Relaxed structures: R-3c LaAlO3(11-20) on F-43m InAs(110)

2 cells of LaAlO3(11-20) on 3 of InAs(110), with [2-201] along [1-1-2]; the film is strained by −1.2% and −1.5% in the plane and +0.8% along its normal. The learned potential PET-MAD placed the film on the substrate, for up to three pairs of terminations. DFT then relaxed up to 6 Å on each side of the interface, with the rest of the substrate held and the rest of the film rigid, and the same atoms of each slab alone.

The interface (28 Al, 33 As, 33 In, 28 La and 84 O atoms), relaxed in r2SCAN+rVV10:
206
Lattice="4.3047 6.0877 0 -8.6093 6.0877 0 0 0 56" pbc="T T F"
As -2.147 1.722 7.093
As -6.452 7.81 7.093
As -2.147 7.81 7.093
In 0.003 0.433 7.825
In -4.302 6.521 7.825
In 0.003 6.521 7.825
In -2.143 3.034 9.404
In -6.447 9.122 9.404
In -2.143 9.122 9.404
As -4.296 4.554 9.527
As 0.009 4.554 9.527
As -4.296 10.642 9.527
As -2.148 1.553 11.62
As -6.453 7.641 11.62
As -2.148 7.641 11.62
In 0.003 0.021 11.679
In -4.301 6.109 11.679
In 0.003 6.109 11.679
In -2.152 3.044 13.796
In 2.152 3.044 13.796
As -4.305 4.566 13.796
As 0 4.566 13.796
In -2.152 9.132 13.796
As -4.305 10.653 13.796
In 0 0 15.948
As -2.152 1.522 15.948
In -4.305 6.088 15.948
In 0 6.088 15.948
As -6.457 7.61 15.948
As -2.152 7.61 15.948
In -2.152 3.044 18.101
In 2.152 3.044 18.101
As -4.305 4.566 18.101
As 0 4.566 18.101
In -2.152 9.132 18.101
As -4.305 10.653 18.101
In 0 0 20.253
As -2.152 1.522 20.253
In -4.305 6.088 20.253
In 0 6.088 20.253
As -6.457 7.61 20.253
As -2.152 7.61 20.253
In -2.152 3.044 22.405
In 2.152 3.044 22.405
As -4.305 4.566 22.405
As 0 4.566 22.405
In -2.152 9.132 22.405
As -4.305 10.653 22.405
In -4.313 6.123 24.535
In 4.274 6.08 24.54
As 2.143 7.595 24.483
In 0.016 6.051 24.573
As -6.503 7.616 24.618
As -2.122 7.602 24.555
In -2.024 3.055 26.566
As -4.228 4.534 26.643
In -2.163 9.215 26.636
As -4.418 10.492 26.566
As -0.003 4.663 26.816
In 1.997 2.938 26.882
In -4.242 6.337 28.512
In -0.032 6.736 28.519
As -1.941 1.537 28.633
In -4.308 11.91 28.72
As -2.241 8.039 28.962
As -6.552 7.486 29.064
O -4.23 10.393 30.428
O -4.378 5.789 30.608
O 0.206 6.898 30.703
O -0.211 2.974 30.756
La -6.429 4.959 31.528
La -2.11 1.93 31.62
O -4.232 3.385 31.596
La -4.301 8.058 31.567
O -0.015 0.45 31.663
Al 0.997 2.019 31.714
O 2.225 3.472 31.821
La 0.029 4.907 31.822
Al 3.376 4.936 31.816
Al -3.326 4.995 31.843
O -2.143 6.428 31.848
Al -0.934 7.887 31.753
O -6.337 7.1 32.763
O -2.192 8.895 32.754
O -2.08 4.063 32.911
O 2.136 5.829 32.903
O -4.278 10.409 33.188
O 0.165 2.552 33.308
O -4.246 5.55 33.255
O -0.063 7.365 33.281
O -4.27 7.998 34.214
O 0.026 4.957 34.346
La 0.042 0.399 34.413
La -4.275 3.416 34.431
Al -1.027 3.417 34.443
La 2.202 3.438 34.415
Al -5.345 6.476 34.375
La -2.136 6.465 34.413
Al 1.099 6.485 34.43
Al -3.198 9.518 34.374
O -2.111 1.904 34.541
O -6.431 4.954 34.522
O -6.448 7.365 35.63
O -2.099 8.632 35.631
O -2.153 4.305 35.67
O 2.212 5.598 35.668
O -4.254 10.138 35.844
O 0.002 2.8 35.891
O -4.299 5.862 35.862
O 0.063 7.115 35.88
O 0.032 0.388 36.961
O -4.273 3.432 36.961
La -2.118 1.91 37.104
Al 1.109 1.91 37.111
La -6.422 4.954 37.104
Al -3.196 4.954 37.111
La 0.034 4.954 37.12
Al 3.261 4.954 37.111
La -4.271 7.998 37.12
Al -1.044 7.997 37.111
O 2.185 3.431 37.258
O -2.12 6.475 37.258
O -2.143 4.087 38.412
O 2.206 5.822 38.41
O -6.447 7.131 38.412
O -2.098 8.866 38.41
O 0.01 2.565 38.505
O -4.295 5.608 38.505
O 0.055 7.346 38.507
O -4.25 10.39 38.507
O 0.032 4.954 39.657
O -4.273 7.998 39.657
La 0.034 0.388 39.816
La -4.271 3.432 39.816
Al -1.044 3.432 39.806
La 2.187 3.432 39.799
Al -5.348 6.475 39.806
La -2.118 6.476 39.799
Al 1.109 6.476 39.806
Al -3.196 9.519 39.806
O -2.12 1.909 39.954
O -6.424 4.953 39.954
O -2.098 4.3 41.105
O 2.162 5.609 41.108
O -6.403 7.344 41.105
O -2.143 8.653 41.108
O 0.055 2.78 41.203
O -4.25 5.824 41.203
O 0.01 7.13 41.2
O -4.295 10.174 41.2
O 0.032 0.388 42.353
O -4.273 3.432 42.353
La -2.118 1.91 42.495
Al 1.109 1.91 42.502
La -6.422 4.954 42.495
Al -3.196 4.954 42.502
La 0.034 4.954 42.511
Al 3.261 4.954 42.502
La -4.271 7.998 42.511
Al -1.044 7.997 42.502
O 2.185 3.431 42.649
O -2.12 6.475 42.649
O -2.085 4.062 43.732
O 2.148 5.845 43.731
O -6.39 7.106 43.732
O -2.157 8.889 43.731
O 0.063 2.555 43.948
O -4.242 5.599 43.948
O 0.002 7.356 43.949
O -4.302 10.4 43.949
O 0.029 4.956 45.094
O -4.275 8 45.094
La 0.034 0.389 45.194
La -4.271 3.433 45.194
Al -1.047 3.427 45.198
La 2.187 3.434 45.166
Al -5.351 6.471 45.198
La -2.118 6.478 45.166
Al 1.11 6.482 45.198
Al -3.195 9.526 45.198
O -2.119 1.91 45.303
O -6.424 4.954 45.303
O -2.197 4.314 46.315
O 2.257 5.593 46.317
O -6.502 7.358 46.315
O -2.048 8.636 46.317
O -0.009 2.765 46.767
O -4.314 5.809 46.767
O 0.073 7.149 46.764
O -4.231 10.192 46.764
Al -3.018 4.85 47.821
Al 3.08 5.063 47.821
Al -7.322 7.894 47.821
Al -1.224 8.106 47.821
O 0.03 0.391 47.899
La -2.12 1.914 47.934
O -4.275 3.434 47.899
La -6.425 4.958 47.934
O 2.186 3.433 48.036
La 0.033 4.957 47.989
O -2.118 6.477 48.036
La -4.271 8 47.989
O -1.851 3.977 48.928
O 1.913 5.933 48.929
O -6.155 7.021 48.928
O -2.392 8.977 48.929

The strained slab of R-3c LaAlO3(11-20) alone (28 Al, 28 La and 84 O atoms), relaxed in r2SCAN+rVV10:
140
Lattice="4.3047 6.0877 0 -8.6093 6.0877 0 0 0 32" pbc="T T F"
O -0.232 2.877 6.869
O -4.536 5.92 6.868
O 0.29 7.022 6.868
O -4.014 10.066 6.868
O 0.03 0.384 7.776
La -2.123 1.906 7.798
O -4.275 3.428 7.775
La -6.427 4.95 7.797
La 0.03 4.95 7.847
La -4.275 7.994 7.848
O 2.182 3.428 7.902
O -2.123 6.472 7.902
Al 0.926 2.012 7.975
Al -3.379 5.056 7.975
Al -0.867 7.887 7.976
Al -5.171 10.931 7.976
O -2.076 4.097 9.017
O 2.135 5.802 9.017
O -6.381 7.141 9.017
O -2.17 8.847 9.016
O 0.109 2.544 9.482
O -4.196 5.587 9.482
O -0.05 7.356 9.482
O -4.355 10.4 9.482
O 0.029 4.95 10.484
O -4.275 7.994 10.483
La 0.029 0.384 10.627
La -4.276 3.428 10.627
Al -1.04 3.433 10.6
La 2.182 3.428 10.598
Al -5.345 6.477 10.6
La -2.123 6.471 10.598
Al 1.099 6.467 10.6
Al -3.206 9.511 10.6
O -2.123 1.906 10.695
O -6.428 4.95 10.695
O -2.157 4.308 11.841
O 2.215 5.591 11.84
O -6.462 7.353 11.841
O -2.089 8.634 11.84
O -0.008 2.801 12.072
O -4.313 5.845 12.072
O 0.067 7.099 12.073
O -4.238 10.142 12.073
O 0.028 0.384 13.155
O -4.277 3.428 13.155
La -2.122 1.907 13.297
Al 1.104 1.906 13.304
La -6.427 4.95 13.297
Al -3.2 4.95 13.304
La 0.03 4.95 13.313
Al 3.257 4.95 13.304
La -4.275 7.994 13.313
Al -1.048 7.994 13.304
O 2.181 3.428 13.451
O -2.124 6.472 13.451
O -2.147 4.084 14.606
O 2.202 5.819 14.603
O -6.451 7.127 14.606
O -2.103 8.862 14.603
O 0.006 2.561 14.698
O -4.299 5.605 14.698
O 0.051 7.343 14.701
O -4.254 10.387 14.701
O 0.028 4.95 15.851
O -4.277 7.994 15.851
La 0.03 0.384 16.009
La -4.275 3.428 16.009
Al -1.048 3.428 16
La 2.183 3.429 15.993
Al -5.353 6.472 16
La -2.122 6.472 15.993
Al 1.105 6.472 16
Al -3.2 9.516 16
O -2.124 1.906 16.147
O -6.429 4.95 16.147
O -2.103 4.297 17.299
O 2.158 5.606 17.302
O -6.407 7.34 17.299
O -2.147 8.649 17.302
O 0.051 2.777 17.397
O -4.254 5.821 17.397
O 0.006 7.127 17.394
O -4.299 10.171 17.394
O 0.028 0.384 18.546
O -4.277 3.428 18.546
La -2.122 1.907 18.689
Al 1.104 1.906 18.696
La -6.427 4.95 18.689
Al -3.2 4.95 18.696
La 0.03 4.95 18.705
Al 3.257 4.95 18.696
La -4.275 7.994 18.705
Al -1.048 7.994 18.696
O 2.181 3.428 18.843
O -2.124 6.472 18.843
O -2.089 4.058 19.925
O 2.144 5.841 19.925
O -6.394 7.102 19.925
O -2.161 8.885 19.925
O 0.058 2.551 20.141
O -4.246 5.595 20.141
O -0.002 7.352 20.143
O -4.307 10.396 20.143
O 0.025 4.952 21.288
O -4.28 7.996 21.288
La 0.029 0.386 21.388
La -4.275 3.43 21.388
Al -1.051 3.423 21.391
La 2.182 3.43 21.359
Al -5.356 6.467 21.391
La -2.122 6.474 21.359
Al 1.105 6.479 21.392
Al -3.199 9.523 21.392
O -2.124 1.906 21.496
O -6.428 4.95 21.496
O -2.201 4.311 22.509
O 2.253 5.589 22.51
O -6.506 7.355 22.509
O -2.052 8.633 22.51
O -0.014 2.762 22.96
O -4.318 5.806 22.96
O 0.069 7.145 22.957
O -4.236 10.189 22.957
Al -3.022 4.847 24.014
Al 3.076 5.059 24.015
Al -7.327 7.891 24.014
Al -1.228 8.103 24.015
O 0.026 0.387 24.093
La -2.124 1.91 24.127
O -4.279 3.431 24.093
La -6.429 4.954 24.127
O 2.182 3.43 24.23
La 0.029 4.953 24.183
O -2.123 6.473 24.23
La -4.276 7.997 24.183
O -1.855 3.973 25.122
O 1.909 5.929 25.123
O -6.16 7.017 25.122
O -2.396 8.973 25.123

The interface (28 Al, 33 As, 33 In, 28 La and 84 O atoms), relaxed in r2SCAN+rVV10:
206
Lattice="4.3047 6.0877 0 -8.6093 6.0877 0 0 0 56" pbc="T T F"
As -2.147 1.722 7.088
As -6.452 7.81 7.088
As -2.147 7.81 7.088
In 0.003 0.433 7.82
In -4.302 6.521 7.82
In 0.003 6.521 7.82
In -2.143 3.034 9.399
In -6.447 9.122 9.399
In -2.143 9.122 9.399
As -4.296 4.554 9.521
As 0.009 4.554 9.521
As -4.296 10.642 9.521
As -2.148 1.553 11.614
As -6.453 7.641 11.614
As -2.148 7.641 11.614
In 0.003 0.021 11.674
In -4.301 6.109 11.674
In 0.003 6.109 11.674
In -2.152 3.044 13.791
In 2.152 3.044 13.791
As -4.305 4.566 13.791
As 0 4.566 13.791
In -2.152 9.132 13.791
As -4.305 10.653 13.791
In 0 0 15.943
As -2.152 1.522 15.943
In -4.305 6.088 15.943
In 0 6.088 15.943
As -6.457 7.61 15.943
As -2.152 7.61 15.943
In -2.152 3.044 18.095
In 2.152 3.044 18.095
As -4.305 4.566 18.095
As 0 4.566 18.095
In -2.152 9.132 18.095
As -4.305 10.653 18.095
In 0 0 20.248
As -2.152 1.522 20.248
In -4.305 6.088 20.248
In 0 6.088 20.248
As -6.457 7.61 20.248
As -2.152 7.61 20.248
In -2.152 3.044 22.4
In 2.152 3.044 22.4
As -4.305 4.566 22.4
As 0 4.566 22.4
In -2.152 9.132 22.4
As -4.305 10.653 22.4
In -4.311 6.122 24.532
In 4.276 6.084 24.535
As 2.142 7.596 24.478
In 0.016 6.049 24.571
As -6.5 7.62 24.616
As -2.12 7.605 24.552
In -2.022 3.053 26.567
As -4.227 4.535 26.641
In -2.165 9.219 26.636
As -4.42 10.498 26.562
As -0.004 4.666 26.815
In 1.998 2.941 26.884
In -4.246 6.339 28.512
In -0.03 6.74 28.517
As -1.939 1.54 28.637
In -4.311 11.906 28.725
As -2.243 8.038 28.961
As -6.556 7.486 29.066
O -4.232 10.391 30.421
O -4.379 5.793 30.603
O -0.217 2.984 30.75
O 0.208 6.889 30.697
La -6.428 4.958 31.535
O -0.025 0.453 31.648
La -2.11 1.93 31.629
O -4.228 3.383 31.581
La -4.302 8.056 31.58
Al 0.989 2.022 31.709
Al -0.929 7.885 31.75
O 2.224 3.473 31.825
La 0.028 4.907 31.83
Al 3.378 4.935 31.814
Al -3.33 4.995 31.839
O -2.143 6.427 31.853
O -6.358 7.102 32.784
O -2.172 8.891 32.779
O -2.095 4.068 32.935
O 2.152 5.82 32.933
O -4.27 5.547 33.232
O -4.254 10.409 33.164
O 0.146 2.552 33.288
O -0.043 7.365 33.26
O -4.271 7.998 34.201
O 0.024 4.958 34.343
La 0.042 0.4 34.417
La -4.278 3.416 34.435
Al -1.021 3.411 34.447
La 2.195 3.438 34.425
Al -5.337 6.47 34.38
La -2.134 6.466 34.423
Al 1.09 6.491 34.435
Al -3.209 9.524 34.378
O -6.433 4.955 34.542
O -2.111 1.904 34.555
O -2.114 4.279 35.724
O 2.169 5.624 35.726
O -6.408 7.343 35.683
O -2.142 8.656 35.686
O 0.049 2.78 35.844
O -4.252 5.845 35.814
O 0.012 7.136 35.83
O -4.304 10.158 35.793
O 0.032 0.387 36.966
O -4.272 3.431 36.966
La -2.121 1.911 37.109
Al 1.108 1.909 37.116
La -6.425 4.955 37.109
Al -3.197 4.953 37.116
La 0.032 4.955 37.125
Al 3.26 4.953 37.116
La -4.273 7.998 37.125
Al -1.044 7.997 37.116
O 2.184 3.431 37.263
O -2.121 6.475 37.263
O -0.06 2.614 38.417
O -4.365 5.658 38.417
O 0.126 7.292 38.414
O -4.179 10.336 38.414
O -2.213 4.135 38.51
O 2.28 5.772 38.512
O -6.518 7.179 38.51
O -2.024 8.816 38.512
O 0.032 4.953 39.662
O -4.272 7.997 39.662
La 0.031 0.389 39.821
La -4.273 3.433 39.821
Al -1.044 3.431 39.811
La 2.184 3.433 39.804
Al -5.349 6.475 39.811
La -2.121 6.477 39.804
Al 1.108 6.475 39.812
Al -3.197 9.519 39.812
O -2.121 1.909 39.959
O -6.425 4.953 39.959
O 0.126 2.726 41.11
O -4.179 5.77 41.11
O -0.06 7.179 41.113
O -4.365 10.223 41.113
O -2.024 4.25 41.208
O 2.092 5.657 41.206
O -6.329 7.294 41.208
O -2.213 8.701 41.206
O 0.032 0.387 42.358
O -4.272 3.431 42.358
La -2.121 1.911 42.5
Al 1.108 1.909 42.507
La -6.425 4.955 42.5
Al -3.197 4.953 42.507
La 0.032 4.955 42.516
Al 3.26 4.953 42.507
La -4.273 7.998 42.516
Al -1.044 7.997 42.507
O 2.184 3.431 42.654
O -2.121 6.475 42.654
O -2.128 4.079 43.782
O 2.193 5.827 43.784
O -6.433 7.123 43.782
O -2.111 8.871 43.784
O 0.027 2.579 43.906
O -4.278 5.623 43.906
O 0.039 7.328 43.905
O -4.265 10.371 43.905
O 0.033 4.952 45.092
O -4.272 7.996 45.092
La 0.032 0.389 45.199
La -4.272 3.433 45.199
Al -1.055 3.431 45.203
La 2.185 3.433 45.173
Al -5.359 6.475 45.203
La -2.12 6.477 45.173
Al 1.12 6.474 45.203
Al -3.185 9.518 45.203
O -2.119 1.908 45.314
O -6.423 4.952 45.314
O -2.18 4.313 46.342
O 2.244 5.591 46.343
O -6.485 7.357 46.342
O -2.061 8.635 46.343
O 0.004 2.757 46.752
O -4.3 5.801 46.752
O 0.064 7.151 46.752
O -4.241 10.194 46.752
Al -3.011 4.846 47.836
Al 3.079 5.06 47.835
Al -7.316 7.89 47.836
Al -1.226 8.104 47.835
O 0.033 0.388 47.911
La -2.12 1.91 47.936
O -4.272 3.432 47.911
La -6.425 4.954 47.936
La 0.034 4.954 47.994
La -4.271 7.998 47.994
O 2.187 3.431 48.058
O -2.118 6.475 48.058
O -1.844 3.966 48.943
O 1.909 5.937 48.941
O -6.149 7.01 48.943
O -2.396 8.981 48.941

The strained slab of R-3c LaAlO3(11-20) alone (28 Al, 28 La and 84 O atoms), relaxed in r2SCAN+rVV10:
140
Lattice="4.3047 6.0877 0 -8.6093 6.0877 0 0 0 32" pbc="T T F"
O -0.242 2.883 6.86
O -4.547 5.926 6.86
O 0.292 7.014 6.86
O -4.013 10.058 6.86
O 0.025 0.383 7.755
La -2.127 1.905 7.796
O -4.279 3.426 7.756
La -6.432 4.949 7.796
O 2.177 3.427 7.897
La 0.025 4.949 7.85
O -2.128 6.471 7.896
La -4.28 7.992 7.85
Al 0.916 2.013 7.965
Al -3.388 5.056 7.965
Al -0.866 7.884 7.965
Al -5.171 10.928 7.965
O -2.094 4.1 9.034
O 2.145 5.798 9.035
O -6.399 7.143 9.034
O -2.16 8.842 9.035
O 0.089 2.54 9.459
O -4.216 5.584 9.459
O -0.04 7.356 9.459
O -4.344 10.4 9.459
O 0.026 4.948 10.473
O -4.279 7.992 10.473
La 0.024 0.383 10.624
La -4.28 3.427 10.624
Al -1.036 3.426 10.6
La 2.177 3.427 10.6
Al -5.341 6.47 10.6
La -2.128 6.471 10.6
Al 1.085 6.472 10.6
Al -3.219 9.516 10.6
O -2.128 1.905 10.705
O -6.433 4.949 10.706
O -2.123 4.284 11.889
O 2.171 5.615 11.89
O -6.427 7.327 11.889
O -2.133 8.658 11.89
O 0.033 2.781 12.022
O -4.272 5.825 12.022
O 0.015 7.115 12.021
O -4.29 10.159 12.021
O 0.025 0.382 13.155
O -4.28 3.426 13.155
La -2.128 1.907 13.297
Al 1.101 1.905 13.304
Al -3.204 4.949 13.304
La 0.024 4.95 13.313
Al 3.253 4.948 13.304
La -6.433 4.95 13.297
La -4.281 7.994 13.313
Al -1.052 7.992 13.304
O 2.176 3.426 13.451
O -2.128 6.47 13.451
O -0.068 2.609 14.605
O -4.372 5.653 14.605
O 0.119 7.287 14.603
O -4.186 10.331 14.603
O -2.221 4.131 14.698
O 2.273 5.767 14.7
O -6.525 7.175 14.698
O -2.032 8.811 14.7
O 0.025 4.948 15.85
O -4.28 7.992 15.85
La 0.024 0.384 16.009
La -4.281 3.428 16.009
Al -1.052 3.426 15.999
La 2.176 3.429 15.992
Al -5.356 6.47 15.999
La -2.128 6.472 15.992
Al 1.1 6.47 16
Al -3.204 9.514 16
O -2.128 1.904 16.147
O -6.433 4.948 16.147
O 0.119 2.722 17.298
O -4.186 5.765 17.298
O -0.067 7.175 17.301
O -4.372 10.219 17.301
O -2.032 4.245 17.396
O 2.084 5.653 17.393
O -6.337 7.289 17.396
O -2.221 8.697 17.393
O 0.025 0.382 18.546
O -4.28 3.426 18.546
La -2.128 1.907 18.688
Al 1.101 1.905 18.695
Al -3.204 4.949 18.695
La 0.024 4.95 18.704
Al 3.253 4.948 18.695
La -6.433 4.95 18.688
La -4.281 7.994 18.704
Al -1.052 7.992 18.695
O 2.176 3.426 18.842
O -2.128 6.47 18.842
O -2.135 4.074 19.971
O 2.186 5.822 19.972
O -6.44 7.118 19.971
O -2.119 8.866 19.972
O 0.019 2.574 20.095
O -4.286 5.618 20.095
O 0.032 7.323 20.093
O -4.273 10.367 20.093
O 0.025 4.947 21.28
O -4.279 7.991 21.28
La 0.025 0.385 21.387
La -4.28 3.429 21.387
Al -1.062 3.426 21.391
La 2.178 3.428 21.361
Al -5.367 6.47 21.391
La -2.127 6.472 21.361
Al 1.112 6.469 21.391
Al -3.192 9.513 21.391
O -2.126 1.903 21.502
O -6.431 4.947 21.502
O -2.188 4.309 22.53
O 2.237 5.586 22.531
O -6.492 7.352 22.53
O -2.068 8.63 22.531
O -0.003 2.752 22.94
O -4.308 5.796 22.94
O 0.056 7.146 22.94
O -4.248 10.19 22.94
Al -3.018 4.842 24.024
Al 3.072 5.056 24.023
Al -7.323 7.886 24.024
Al -1.233 8.1 24.023
O 0.025 0.383 24.099
La -2.127 1.906 24.125
O -4.279 3.427 24.099
La -6.432 4.95 24.125
O 2.18 3.427 24.246
La 0.026 4.949 24.182
O -2.125 6.471 24.246
La -4.278 7.993 24.182
O -1.852 3.962 25.131
O 1.901 5.933 25.129
O -6.156 7.005 25.131
O -2.404 8.976 25.129

The interface (28 Al, 33 As, 33 In, 28 La and 84 O atoms), relaxed in r2SCAN+rVV10:
206
Lattice="4.3047 6.0877 0 -8.6093 6.0877 0 0 0 56" pbc="T T F"
As -2.147 1.722 7.008
As -6.452 7.81 7.008
As -2.147 7.81 7.008
In 0.003 0.433 7.74
In -4.302 6.521 7.74
In 0.003 6.521 7.74
In -2.143 3.034 9.319
In -6.447 9.122 9.319
In -2.143 9.122 9.319
As -4.296 4.554 9.441
As 0.009 4.554 9.441
As -4.296 10.642 9.441
As -2.148 1.553 11.534
As -6.453 7.641 11.534
As -2.148 7.641 11.534
In 0.003 0.021 11.594
In -4.301 6.109 11.594
In 0.003 6.109 11.594
In -2.152 3.044 13.711
In 2.152 3.044 13.711
As -4.305 4.566 13.711
As 0 4.566 13.711
In -2.152 9.132 13.711
As -4.305 10.653 13.711
In 0 0 15.863
As -2.152 1.522 15.863
In -4.305 6.088 15.863
In 0 6.088 15.863
As -6.457 7.61 15.863
As -2.152 7.61 15.863
In -2.152 3.044 18.015
In 2.152 3.044 18.015
As -4.305 4.566 18.015
As 0 4.566 18.015
In -2.152 9.132 18.015
As -4.305 10.653 18.015
In 0 0 20.168
As -2.152 1.522 20.168
In -4.305 6.088 20.168
In 0 6.088 20.168
As -6.457 7.61 20.168
As -2.152 7.61 20.168
In -2.152 3.044 22.32
In 2.152 3.044 22.32
As -4.305 4.566 22.32
As 0 4.566 22.32
In -2.152 9.132 22.32
As -4.305 10.653 22.32
In -4.34 6.166 24.401
As -2.132 7.577 24.397
As 2.153 7.597 24.444
In 0.032 6.028 24.5
In 4.293 6.09 24.475
As -6.49 7.673 24.567
As -4.325 4.502 26.405
In -2.26 9.249 26.4
In -2.162 3.086 26.536
As 0.067 4.488 26.703
As -4.404 10.734 26.684
In -6.363 8.972 26.929
In -0.144 6.609 28.233
In -4.088 6.05 28.448
As -2.322 7.884 28.538
In -0.156 0.314 28.687
As -2.307 1.871 28.839
As -6.278 7.362 29.1
O -3.382 5.821 30.577
O 3.346 5.909 30.616
O 0.755 3.098 30.789
O -1.196 9.221 30.88
O -0.874 6.55 31.471
La -3.139 8.151 31.566
O -5.198 9.609 31.639
La 1.206 5.111 31.693
La -0.994 2.077 31.795
La -5.304 5.164 31.795
Al -2.171 5.209 31.83
Al -6.505 8.278 31.77
O -3.052 3.542 31.929
O -7.424 6.612 31.948
Al -0.05 8.247 31.88
Al -4.319 11.232 31.93
O -0.908 4.437 33.023
O 1.144 7.278 32.982
O -5.234 7.463 33.046
O -3.12 10.314 32.983
O -3.044 6.015 33.171
O 1.282 2.909 33.262
O 3.279 5.746 33.273
O -0.972 8.726 33.363
O -1.01 2.087 34.329
O -5.283 5.113 34.323
La -3.154 3.604 34.504
Al 0.085 3.606 34.485
La -0.992 6.618 34.522
Al 2.214 6.649 34.494
La -7.445 6.67 34.504
Al -4.223 6.66 34.466
La -5.29 9.642 34.494
Al -2.079 9.681 34.494
O 1.113 5.154 34.655
O -3.196 8.2 34.678
O -1.064 4.273 35.834
O -3.203 5.801 35.823
O -5.375 7.314 35.831
O 1.15 7.545 35.76
O -3.143 10.596 35.757
O 1.085 2.761 35.855
O 3.299 6.018 35.917
O -1.012 9.065 35.945
O -1 6.649 37.044
O -5.305 9.692 37.044
La -1.002 2.083 37.202
La -5.307 5.127 37.202
Al -2.077 5.127 37.193
La 1.149 5.126 37.186
Al -6.382 8.171 37.193
La -3.155 8.17 37.186
Al 0.075 8.171 37.193
Al -4.229 11.215 37.193
O -3.153 3.605 37.34
O -7.458 6.649 37.34
O 1.174 2.949 38.495
O -3.131 5.993 38.495
O 1.13 7.302 38.492
O -3.175 10.346 38.492
O -0.978 4.472 38.587
O 3.281 5.778 38.59
O -5.283 7.516 38.587
O -1.023 8.822 38.59
O -1 2.083 39.739
O -5.305 5.127 39.739
La -3.155 3.604 39.882
Al 0.075 3.605 39.889
La -7.46 6.648 39.882
Al -4.229 6.649 39.889
La -1.002 6.649 39.898
Al 2.227 6.649 39.889
La -5.307 9.692 39.898
Al -2.077 9.693 39.889
O 1.151 5.127 40.036
O -3.153 8.171 40.036
O 1.13 2.736 41.188
O -3.175 5.78 41.188
O 1.174 7.515 41.19
O -3.131 10.559 41.19
O -1.024 4.256 41.285
O 3.326 5.994 41.283
O -5.328 7.3 41.285
O -0.978 9.038 41.283
O -1 6.649 42.435
O -5.305 9.692 42.435
La -1.002 2.083 42.594
La -5.307 5.127 42.594
Al -2.077 5.127 42.585
La 1.149 5.126 42.578
Al -6.382 8.171 42.585
La -3.155 8.17 42.578
Al 0.075 8.171 42.584
Al -4.229 11.215 42.584
O -3.153 3.605 42.732
O -7.458 6.649 42.732
O 1.138 2.955 43.843
O -3.167 5.999 43.843
O 3.245 5.821 43.909
O 1.094 7.333 43.931
O -1.06 8.864 43.909
O -3.211 10.377 43.931
O -0.996 4.484 43.995
O -5.301 7.528 43.995
O -1.035 2.108 45.156
La -3.137 3.578 45.24
O -5.339 5.152 45.156
La -7.441 6.622 45.24
Al 0.072 3.612 45.282
La -0.989 6.646 45.275
Al 2.225 6.645 45.281
Al -4.233 6.656 45.282
La -5.294 9.69 45.275
Al -2.08 9.689 45.281
O 1.162 5.118 45.401
O -3.143 8.162 45.401
O 1.192 2.709 46.449
O -3.112 5.753 46.449
O 3.418 5.923 46.49
O -0.886 8.967 46.49
O 1.196 7.436 46.72
O -3.109 10.48 46.72
O -0.983 4.289 46.767
O -5.288 7.333 46.767
Al -2.212 5.187 47.91
Al -6.517 8.231 47.91
Al -0.04 8.28 47.923
Al -4.345 11.323 47.923
La 1.191 5.096 48.014
O -0.889 6.573 48.037
La -3.114 8.14 48.014
O -5.193 9.617 48.037
La -0.968 2.049 48.054
La -5.273 5.093 48.054
O -3.009 3.495 48.21
O -7.314 6.539 48.21
O 0.902 3.036 48.992
O -3.403 6.08 48.992
O 3.028 6.058 49.018
O -1.276 9.102 49.018
